Relaxed structures: amorphous Ge20Te50S30

A learned potential made each cell by melting and quenching, and DFT then relaxed it at 0 K.

A cell of the glass, with its volume free (20 Ge, 30 S and 50 Te atoms), relaxed in r2SCAN+rVV10:
100
Lattice="14.793 0 0 0 14.793 0 0 0 14.793" pbc="T T T"
Te 14.664 5.644 0.048
Te 13.892 11.972 0.224
Te 13.539 14.743 0.227
S 5.949 2.566 0.576
Te 2.378 4.524 0.602
Ge 10.563 6.862 0.584
Te 8.615 8.583 0.743
S 5.021 14.126 0.931
Te 0.571 8.017 1.306
Ge 10.1 4.164 1.762
Te 6.835 6.869 1.852
Te 4.475 10.339 1.929
Ge 6.261 0.843 1.967
S 11.16 2.193 1.981
S 8.301 14.741 2.148
S 1.969 13.13 2.16
S 11.22 5.93 2.538
Te 12.332 9.477 2.523
S 2.62 1.99 2.573
Te 11.51 13.247 2.6
S 8.285 3.635 2.957
Te 7.057 10.949 3.022
Ge 9.325 1.657 3.15
S 4.688 4.775 3.308
Ge 1.82 0.125 3.482
S 14.496 0.795 3.68
Ge 4.171 2.738 4.002
S 5.839 1.276 4.115
Te 10.618 11.059 4.077
Te 2.977 9.823 4.151
Ge 1.818 12.155 4.181
Ge 13.403 13.74 4.32
Te 6.809 7.79 4.528
Te 13.627 8.188 4.574
S 14.479 11.827 4.81
Te 5.899 12.491 5.037
S 12.389 3.007 5.083
S 0.616 4.731 5.239
Ge 5.513 5.65 5.246
S 9.391 1.065 5.301
S 2.575 13.982 5.351
Te 11.13 7.439 5.564
Ge 11.446 1.281 6.133
S 3.61 2.724 6.167
S 3.627 6.505 6.177
S 12.463 14.107 6.32
Ge 14.023 3.502 6.529
Ge 2.457 4.638 6.499
Te 6.68 3.818 6.708
Te 7.906 12.925 6.779
S 0.286 1.668 7.194
Te 8.929 5.24 7.374
S 0.485 7.668 7.487
Te 5.685 9.329 7.574
Te 12.58 10.57 7.992
S 13.112 4.728 8.13
S 11.062 1.968 8.211
Te 11.429 8.075 8.2
Te 1.861 11.115 8.223
Te 7.925 10.537 8.436
Te 6.254 0.507 8.462
S 1.975 4.566 8.672
Te 4.066 13.56 8.651
Ge 0.137 5.869 8.761
Ge 0.015 9.387 8.848
Ge 0.443 1.45 9.437
Ge 3.868 9.884 9.457
Te 4.521 2.543 9.567
Ge 11.849 0.596 9.81
Ge 4.913 6.595 9.793
S 13.871 14.472 9.848
Ge 2.758 0.669 9.995
Te 10.15 13.382 10.01
Te 8.515 5.12 10.105
S 3.19 8.031 10.444
S 14.45 8.824 10.946
Te 11.728 11.342 10.964
Te 4.851 11.628 11.125
Te 8.662 2.349 11.253
Te 14.718 6.298 11.265
Te 9.021 9.022 11.265
Te 14.664 3.068 11.415
Te 11.52 2.507 11.659
Te 10.76 6.887 11.71
Te 6.795 7.368 11.812
Te 4.515 4.799 11.863
S 2.4 14.597 12.02
S 5.853 0.398 12.356
Te 5.609 9.669 13.091
Te 1.053 11.553 13.123
Te 7.995 12.257 13.172
Te 8.087 0.291 13.34
Te 11.344 14.606 13.305
Te 2.405 1.889 13.389
Te 12.28 8.034 13.825
Te 10.743 11.783 13.81
Ge 4.742 1.019 14.219
Te 4.08 6.307 14.233
Te 2.269 9.231 14.241
S 9.813 4.91 14.469

A cell of the glass, with its volume free (20 Ge, 30 S and 50 Te atoms), relaxed in r2SCAN+rVV10:
100
Lattice="14.7882 0 0 0 14.7882 0 0 0 14.7882" pbc="T T T"
Te 2.862 3.512 0.247
Te 1.009 6.658 0.408
S 11.609 5.637 0.518
Te 11.785 14.551 0.574
S 8.031 6.394 0.673
Te 1.203 14.434 0.806
Te 10.546 2.146 1.05
S 4.763 7.478 1.102
S 7.1 10.266 1.263
Te 14.085 8.62 1.404
Te 4.785 13.44 1.466
S 1.917 10.864 1.578
S 8.778 13.347 2.03
Te 13.59 3.379 2.068
Ge 12.244 6.994 2.188
Ge 2.809 7.218 2.209
Ge 6.854 12.203 2.397
Te 6.225 2.021 2.451
Ge 5.849 8.849 2.487
Ge 0.915 12.573 2.599
Ge 8.817 6.781 2.754
S 10.52 8.254 2.891
S 13.589 11.791 2.881
Te 3.034 2.39 3.077
Ge 2.51 9.435 3.213
Te 0.3 1.675 3.559
Ge 3.667 14.597 3.577
S 7.171 7.752 3.918
S 4.581 9.981 3.932
Te 6.49 4.288 3.96
Te 9.278 4.595 4.05
Te 12.768 5.262 4.035
Te 2.648 5.479 4.099
S 12.232 0.092 4.176
Ge 8.982 13.188 4.245
S 1.92 13.364 4.44
S 7.059 12.095 4.638
Ge 12.593 12.742 4.631
S 10.59 11.742 4.877
S 8.835 0.399 5.273
Te 0.954 9.298 5.256
Te 5.103 0.259 5.76
Ge 10.947 0.639 5.934
Te 2.659 7.423 6.345
S 13.919 12.277 6.33
S 11.377 2.758 6.414
Te 9.121 9.053 6.491
Te 3.619 2.271 7.025
S 14.534 0.851 7.187
Te 14.719 4.655 7.172
S 11.056 5.977 7.324
S 7.774 7.266 7.399
Te 4.809 4.723 7.494
Ge 13.215 2.57 7.728
S 11.131 14.202 7.762
Ge 13.34 13.824 7.889
Te 13.737 8.882 8.034
Ge 13.021 6.387 8.313
Te 6.394 10.737 8.369
S 8.575 3.85 8.479
Te 3.146 9.397 8.548
Ge 9.196 6.018 8.629
Te 9.196 10.94 8.565
Ge 6.515 3.921 9.396
Te 1.454 12.556 9.695
Te 1.607 4.167 9.816
S 12.622 2.47 9.879
Te 2.153 0.42 9.981
Te 4.744 7.623 9.985
S 5.764 2.006 10.113
Te 0.646 8.986 10.2
Te 5.471 12.563 10.151
Te 13.502 12.74 10.228
Te 7.882 0.47 10.42
Te 11.216 9.378 10.437
S 12.869 6.03 10.484
Ge 13.953 4.081 10.764
Te 10.04 13.209 10.87
Ge 8.548 6.536 11.018
S 6.636 5.336 11.184
Te 9.292 2.343 11.8
S 7.687 8.472 11.758
Te 3.239 4.261 12.181
Te 3.261 7.169 12.279
Te 3.437 0.139 12.419
S 10.098 5.735 12.423
Te 13.333 8.814 12.354
Ge 9.538 9.6 12.394
Te 5.556 11.345 12.665
Te 12.809 0.219 12.889
Te 3.046 10.312 12.937
S 13.659 4.086 12.958
Te 9.083 12.047 13.153
Te 1.46 12.918 13.171
Te 13.444 11.407 13.271
Te 14.779 2.039 13.644
Te 8.404 1.332 14.215
Ge 9.935 6.777 14.376
S 10.372 8.953 14.372
Te 5.808 2.818 14.616

A cell of the glass, with its volume free (20 Ge, 30 S and 50 Te atoms), relaxed in r2SCAN+rVV10:
100
Lattice="14.7557 0 0 0 14.7557 0 0 0 14.7557" pbc="T T T"
Te 2.661 13.495 0.137
S 8.653 13.667 0.164
Te 0.439 3.155 0.436
Te 6.002 7.68 0.382
Te 9.32 10.082 0.421
Te 12.172 12.163 0.504
Te 3.448 9.425 1.129
Te 2.888 2.289 1.418
Te 1.632 7.216 1.561
S 5.612 13.396 1.579
Ge 12.379 5.308 1.882
Te 5.325 5.676 2.215
Te 7.644 8.902 2.245
Ge 7.704 13.895 2.18
Te 11.911 14.38 2.154
Te 14.567 0.111 2.475
Te 11.876 7.766 2.458
Te 10.503 3.761 2.831
Te 14.746 4.739 2.822
S 8.115 1.223 2.919
Te 13.804 10.699 3.059
S 2.6 12.318 3.575
S 8.601 12.428 3.603
Ge 0.412 12.755 3.963
S 5.196 2.821 4.241
Te 5.668 7.156 4.465
S 5.585 10.709 4.465
S 2.213 1.057 4.727
Ge 6.752 1.279 4.695
S 5.509 14.182 4.741
Te 2.665 8.538 4.881
Te 13.143 6.727 5.021
Ge 6.863 12.438 5.028
Te 8.439 5.945 5.07
Ge 3.48 11.037 5.249
Te 0.006 9.342 5.305
Te 13.104 1.837 5.426
Te 10.013 9.567 5.404
Te 11.065 4.647 5.457
Ge 3.646 2.359 5.818
S 0.093 13.169 6.142
Ge 0.51 0.632 6.176
S 11.206 13.101 6.283
S 8.01 1.849 6.435
S 2.57 4.223 6.376
Ge 8.743 7.819 6.86
Ge 9.665 11.61 6.951
S 7.582 12.454 7.112
S 5.94 4.671 7.531
S 4.53 1.275 7.552
Te 3.432 12.086 7.598
Ge 6.362 2.511 7.849
S 6.953 8.785 7.832
Te 14.298 4.959 8.001
Te 12.236 1.877 8.06
Ge 3.792 4.826 8.204
Ge 11.603 14.114 8.234
S 1.188 0.922 8.283
Te 1.18 10.417 8.318
Te 3.221 7.34 8.487
S 9.678 7.089 8.799
S 10.1 10.773 8.971
Ge 0.629 2.923 9.222
Te 13.384 8.888 9.324
S 9.63 14.405 9.284
S 13.08 12.899 9.473
Ge 7.812 7.929 9.712
Te 6.97 1.95 10.282
Te 2.994 3.483 10.316
Te 9.026 3.785 10.314
Ge 9.374 12.43 10.259
Te 13.204 6.321 10.399
S 5.048 9.774 10.378
S 6.466 6.38 10.628
S 7.165 12.496 10.617
Ge 4.56 7.578 10.732
Te 3.397 12.626 10.978
Te 1.489 10.643 11.069
Te 11.799 1.388 11.358
S 8.431 9.157 11.539
Ge 12.355 13.567 11.482
Te 14.283 2.543 11.624
Ge 6.711 10.563 11.619
Te 1.245 6.461 11.912
Te 12.244 8.757 12.095
S 10.515 12.421 12.167
Te 2.078 14.584 12.422
Te 8.57 5.063 12.693
S 3.665 6.944 12.652
S 5.872 14.709 12.836
Te 14.041 13.227 13.466
S 6.03 11.038 13.723
Te 4.357 3.477 14.121
Te 12.471 4.806 14.073
Te 14.694 7.773 14.056
Te 6.529 1.857 14.211
Te 10.083 3.344 14.255
Ge 6.513 13.156 14.297
Te 1.648 10.911 14.4
Te 10.672 7.772 14.468

A cell of the glass, with its volume free (20 Ge, 30 S and 50 Te atoms), relaxed in r2SCAN+rVV10:
100
Lattice="14.7335 0 0 0 14.7335 0 0 0 14.7335" pbc="T T T"
S 14.027 2.327 0.138
Ge 14.633 4.488 0.133
S 4.787 4.366 0.221
Te 2.4 12.13 0.168
Te 13.24 13.452 0.228
Te 2.833 7.834 0.543
Te 12.599 6.048 0.772
S 5.858 10.411 0.997
Te 6.899 6.718 1.148
Ge 4.293 0.708 1.267
S 1.601 4.321 1.561
Te 9.048 8.372 1.594
S 5.723 13.758 1.693
Te 1.849 0.105 1.81
Ge 5.081 8.475 1.841
Te 0.523 10.084 1.843
Ge 4.454 11.911 1.839
Te 9.278 11.8 2.331
Te 4.918 2.807 2.62
Te 13.796 12.288 2.725
Te 10.564 14.196 2.808
Te 8.204 1.021 3.006
Te 13.423 8.223 3.068
Te 9.113 3.583 3.164
Ge 0.748 4.84 3.557
Te 13.013 1.994 3.653
Te 12.902 4.751 3.774
S 1.857 6.756 4.071
Te 10.114 7.436 4.133
Te 3.747 11.361 4.309
Te 4.889 8.759 4.39
Te 2.411 14.301 4.543
Te 4.782 1.004 4.945
S 1.644 3.529 5.159
S 4.947 5.344 5.446
Te 7.068 12.51 5.509
Ge 2.728 5.42 5.627
Te 7.926 6.673 5.597
Te 14.275 9.457 5.574
Ge 8.645 4.135 5.696
Te 13.607 13.376 5.968
Te 11.936 1.642 6.269
Te 9.263 14 6.303
S 7.05 2.732 6.611
Te 8.077 10.119 6.632
Te 12.02 10.922 6.565
Te 13.616 7.144 6.99
Te 10.834 4.008 7.116
Ge 5.493 4.197 7.305
S 2.114 6.495 7.479
Te 11.077 8.125 7.513
Te 2.59 13.052 7.629
Te 4.571 8.891 7.995
S 3.671 3.211 8.187
Te 5.085 13.795 8.468
Ge 13.245 13.823 8.494
Te 2.369 10.397 8.632
S 6.41 5.579 8.797
Ge 9.559 13.528 8.872
S 11.36 0.154 9.108
S 14.618 0.755 9.069
Ge 2.506 4.954 9.05
Te 6.848 10.106 9.073
S 0.434 4.229 9.408
Te 13.843 11.554 9.65
S 8.075 14.68 10.153
Te 11.916 7.512 10.317
Te 0.216 8.097 10.401
Te 9.758 11.332 10.38
S 9.325 7.411 10.58
Ge 5.381 5.135 10.757
S 3.33 6.045 10.788
S 8.945 3.649 11.048
Te 4.583 14.147 11.129
Ge 14.72 0.252 11.226
S 5.247 2.979 11.29
Ge 0.241 3.681 11.561
Te 0.873 12.581 11.575
S 12.73 3.726 11.661
Ge 8.206 13.012 11.668
Ge 8.609 5.758 11.781
S 1.341 1.796 12.07
S 12.693 0.169 12.249
S 6.463 6.398 12.182
Te 5.916 11.931 12.24
S 1.041 5.136 13.039
Te 14.679 8.841 13.024
Ge 12.527 2.172 13.223
Ge 9.054 3.24 13.246
Te 12.05 7.704 13.217
Te 8.456 9.842 13.232
Te 3.121 9.761 13.355
Ge 5.452 2.874 13.541
S 9.177 13.759 13.542
S 4.156 1.031 13.808
S 9.341 5.369 13.875
Te 12.146 11.232 13.861
S 7.439 1.959 14.042
S 10.632 2.097 14.337
Ge 9.624 11.754 14.442

A cell of the glass, with its volume free (20 Ge, 30 S and 50 Te atoms), relaxed in r2SCAN+rVV10:
100
Lattice="14.7884 0 0 0 14.7884 0 0 0 14.7884" pbc="T T T"
S 12.095 0.903 0.017
Te 9.193 2.673 0.082
S 8.521 13.436 0.153
S 3.828 13.028 0.486
Te 9.47 5.387 0.866
Ge 7.637 11.556 0.98
S 0.642 13.967 1.02
Te 4.978 6.549 1.081
Ge 0.022 11.814 1.069
S 12.588 12.191 1.204
Te 9.656 9.985 1.373
Ge 13.248 14.327 1.407
Te 0.597 2.85 1.613
Te 12.056 4.268 1.899
S 13.021 7.915 2.15
S 4.054 9.721 2.105
Ge 4.457 11.895 2.322
Te 2.985 1.887 2.518
S 0.687 10.649 2.842
S 6.609 12.202 2.868
Te 9.331 0.722 2.973
Te 8.351 8.256 2.977
Ge 13.701 9.455 3.534
Te 12.785 0.59 3.736
Te 6.99 1.909 3.657
Te 4.181 4.079 3.682
Te 12.032 6.13 3.888
S 3.209 12.959 3.852
Te 1.969 7.185 4.21
Ge 3.636 9.123 4.237
Te 8.122 4.443 4.314
Te 11.879 11.156 4.403
S 5.577 8.439 5.224
Te 14.223 13.538 5.291
Te 10.638 3.864 5.415
Te 9.929 8.726 5.431
Ge 3.194 11.297 5.359
Te 9.998 14.272 5.415
Te 14.134 3.699 5.75
Te 14.743 8.665 5.805
S 1.062 0.313 6.144
Te 3.292 4.181 6.324
S 5.06 11.681 6.524
Te 8.098 6.849 6.582
Te 8.694 11.127 6.692
Te 7.613 14.225 6.755
Te 12.377 10.307 6.993
Ge 5.288 9.548 7.173
Te 1.407 11.356 7.24
Ge 14.676 1.732 7.447
Te 4.48 2.064 7.584
Te 13.954 5.786 7.566
S 12.481 1.224 7.704
Te 6.89 3.413 8.049
Te 9.94 5.447 8.107
Te 3.281 8.522 8.476
Te 7.395 9.802 8.673
Te 8.276 1.15 8.837
Te 4.838 6.24 8.794
Te 3.109 12.98 8.805
S 10.601 13.594 9.335
S 14.054 13.15 9.352
Te 12.828 4.165 9.548
Ge 12.513 14.726 9.513
Te 1.128 1.931 9.776
S 13.21 7.731 10.059
S 11.621 10.204 10.104
Ge 1.163 14.095 10.086
Ge 8.949 6.335 10.648
S 0.537 10.275 10.718
S 1.335 5.779 10.943
Ge 10.854 12.038 10.948
Ge 13.846 5.938 11.153
Te 6.211 6.825 11.198
S 12.696 1.203 11.374
Te 6.606 2.683 11.734
Ge 13.249 9.431 11.691
S 8.823 11.511 11.709
S 9.705 4.46 11.768
Te 4.407 4.292 11.942
Te 5.763 13.815 11.974
S 9.416 0.416 12.246
S 9.873 7.759 12.253
S 3.564 10.697 12.263
Ge 1.431 11.449 12.343
S 1.298 13.693 12.328
Te 2.109 7.437 12.488
S 12.11 12.611 12.719
Ge 8.194 13.384 12.746
Ge 11.561 14.744 12.83
Te 3.245 1.838 12.959
Ge 10.623 5.891 13.206
Te 0.788 2.824 13.536
Ge 4.841 11.985 13.563
Te 13.211 5.626 13.661
S 0.684 10.478 14.235
Te 7.196 6.837 14.305
S 6.342 10.493 14.275
Te 6.555 2.335 14.528
Te 2.724 5.598 14.557

A cell of the glass, with its volume free (20 Ge, 30 S and 50 Te atoms), relaxed in r2SCAN+rVV10:
100
Lattice="14.7284 0 0 0 14.7284 0 0 0 14.7284" pbc="T T T"
Te 4.123 13.857 0.033
Te 12.786 12.772 0.24
Ge 8.074 12.018 0.384
Ge 1.408 6.247 0.494
Te 7.766 6.194 0.612
Te 9.889 13.893 1.006
Ge 6.797 8.613 1.136
S 8.629 9.964 1.194
Te 11.555 6.472 1.26
Te 11.385 2.293 1.448
S 0.187 4.56 1.43
Te 6.095 12.939 1.766
S 3.028 6.713 1.935
Te 13.871 14.692 1.983
Te 1.642 10.514 2.539
Ge 13.561 5.699 2.816
Te 7.547 1.737 2.874
Te 11.832 9.942 2.941
Te 6.015 4.023 3.12
S 5.894 8.401 3.265
Te 2.162 3.701 3.438
Ge 1.874 8.054 3.358
S 9.256 6.814 3.472
S 14.421 7.591 3.631
Te 9.877 2.833 3.912
Te 3.619 11.786 4.009
Te 10.718 12.274 3.981
Te 3.865 0.299 4.088
Te 0.086 2.156 4.375
Ge 10.459 8.426 4.534
Te 13.183 13.367 4.502
Ge 7.543 7.705 4.609
Te 13.002 4.213 4.92
Te 4.344 2.938 5.155
S 3.033 7.875 5.261
Te 5.962 13.78 5.365
S 8.676 9.421 5.516
Te 9.676 0.246 6.022
S 11.604 7.09 5.958
Te 14.428 10.275 6.05
S 6.96 6.127 6.111
Te 1.906 12.705 6.456
Ge 1.49 8.538 6.775
Te 12.248 0.531 7.038
Ge 13.164 8.272 7.121
Te 8.817 12.504 7.087
S 0.146 6.855 7.422
Te 3.418 5.601 7.746
Te 4.475 12.928 7.673
Te 6.289 2.143 7.849
Te 9.914 3.704 8.018
Te 2.222 1.832 8.106
Ge 7.379 7.066 8.123
S 6.048 8.836 8.254
S 2.743 9.442 8.376
S 9.451 7.695 8.638
Ge 4.423 0.645 8.826
Ge 4.153 7.815 8.928
S 12.495 9.199 9.121
Te 0.636 13.337 9.09
Te 8.339 1.15 9.447
Te 7.372 13.234 9.396
Te 11.786 1.924 9.476
S 6.7 5.464 9.524
Ge 10.2 5.767 9.546
Ge 2.821 3.911 9.62
S 12.441 5.697 9.67
S 0.754 3.881 10.531
Te 0.494 10.995 10.451
Ge 13.061 7.627 10.594
Te 10.614 13.328 10.62
S 4.682 0.009 10.903
S 4.871 10.902 10.87
S 0.551 7.544 10.994
S 4.442 3.619 11.085
S 4.053 7.411 11.128
Te 13.117 14.358 11.232
Ge 7.44 6.283 11.491
S 9.562 5.601 11.688
S 7.536 8.515 11.717
Ge 0.638 5.538 11.99
Ge 5.371 9.037 11.982
Ge 3.504 1.71 12.082
Te 2.722 11.268 12.132
Te 9.991 11.153 12.224
S 12.08 8.365 12.501
S 7.797 11.916 12.88
Te 1.502 14.382 12.871
S 13.466 5.064 13.049
Te 12.316 1.612 13.202
Te 9.155 0.652 13.308
S 2.36 5.35 13.434
Te 6.009 5.307 13.436
Ge 13.098 7.048 13.997
Te 0.259 1.704 14.269
Te 5.014 1.737 14.281
Te 9.396 3.169 14.448
Te 4.673 9.392 14.489
Te 0.782 12.113 14.468
S 0.256 8.073 14.69
